Relaxed crystal structures

La2YCo (Pnma), relaxed in r2SCAN:
{"group": "Pnma", "cell": {"a": 7.169, "b": 10.189, "c": 6.334}, "sites": [["La", "8d", 0.1687, 0.0738, 0.1792], ["Y", "4c", 0.0427, 0.25, 0.6621], ["Co", "4c", 0.3766, 0.25, 0.4387]]}

La2Co2Br (P-6m2), relaxed in r2SCAN:
{"group": "P-6m2", "cell": {"a": 4.068, "c": 8.678}, "sites": [["La", "2g", 0, 0, 0.2219], ["Co", "1c", "1/3", "2/3", 0], ["Co", "1e", "2/3", "1/3", 0], ["Br", "1d", "1/3", "2/3", 0.5]]}

SrLa2Co (R3m), relaxed in r2SCAN:
{"group": "R3m", "cell": {"a": 4.119, "c": 30.017}, "sites": [["Sr", "3a", 0, 0, 0], ["La", "3a", 0, 0, 0.2166], ["La", "3a", 0, 0, 0.4543], ["Co", "3a", 0, 0, 0.8362]]}

La2CoSb4 (P-4m2), relaxed in r2SCAN:
{"group": "P-4m2", "cell": {"a": 4.44, "c": 9.971}, "sites": [["La", "2g", 0, 0.5, 0.2367], ["Co", "1a", 0, 0, 0], ["Sb", "1c", 0.5, 0.5, 0.5], ["Sb", "1d", 0, 0, 0.5], ["Sb", "2g", 0, 0.5, 0.877]]}

La4Co2Sn5 (C2/m), relaxed in r2SCAN:
{"group": "C2/m", "cell": {"a": 14.589, "b": 4.675, "c": 11.191, "beta": 129.34}, "sites": [["La", "4i", 0.0647, 0, 0.725], ["La", "4i", 0.3338, 0, 0.7193], ["Co", "4i", 0.2272, 0, 0.1432], ["Sn", "2a", 0, 0, 0], ["Sn", "4i", 0.3484, 0, 0.0237], ["Sn", "4i", 0.3752, 0, 0.4464]]}

La2Co2Cl (P-6m2), relaxed in r2SCAN:
{"group": "P-6m2", "cell": {"a": 4.04, "c": 8.414}, "sites": [["La", "2g", 0, 0, 0.2301], ["Co", "1c", "1/3", "2/3", 0], ["Co", "1e", "2/3", "1/3", 0], ["Cl", "1d", "1/3", "2/3", 0.5]]}

La9Co2Pb3 (P-3m1), relaxed in r2SCAN:
{"group": "P-3m1", "cell": {"a": 7.427, "c": 9.103}, "sites": [["La", "3e", 0.5, 0, 0], ["La", "6i", 0.165, 0.835, 0.3353], ["Co", "2d", "1/3", "2/3", 0.1792], ["Pb", "1a", 0, 0, 0], ["Pb", "2d", "1/3", "2/3", 0.6645]]}

CaLa2Co (R3m), relaxed in r2SCAN:
{"group": "R3m", "cell": {"a": 4.025, "c": 29.563}, "sites": [["Ca", "3a", 0, 0, 0], ["La", "3a", 0, 0, 0.2185], ["La", "3a", 0, 0, 0.4515], ["Co", "3a", 0, 0, 0.8358]]}

La6CoHg2 (Amm2), relaxed in r2SCAN:
{"group": "Amm2", "cell": {"a": 3.903, "b": 15.681, "c": 8.792}, "sites": [["La", "2a", 0, 0, 0], ["La", "2b", 0.5, 0, 0.3716], ["La", "4d", 0, 0.2003, 0.379], ["La", "4e", 0.5, 0.1168, 0.6979], ["Co", "2a", 0, 0, 0.6381], ["Hg", "4e", 0.5, 0.1651, 0.0805]]}

La11Mg9Co4 (Cmmm), relaxed in r2SCAN:
{"group": "Cmmm", "cell": {"a": 15.296, "b": 23.089, "c": 3.857}, "sites": [["La", "2a", 0, 0, 0], ["La", "4g", 0.3045, 0, 0], ["La", "4i", 0, 0.1533, 0], ["La", "4i", 0, 0.3645, 0], ["La", "8p", 0.2401, 0.3369, 0], ["Mg", "2c", 0.5, 0, 0.5], ["Mg", "8q", 0.1071, 0.2527, 0.5], ["Mg", "8q", 0.1464, 0.0714, 0.5], ["Co", "8q", 0.1357, 0.4084, 0.5]]}
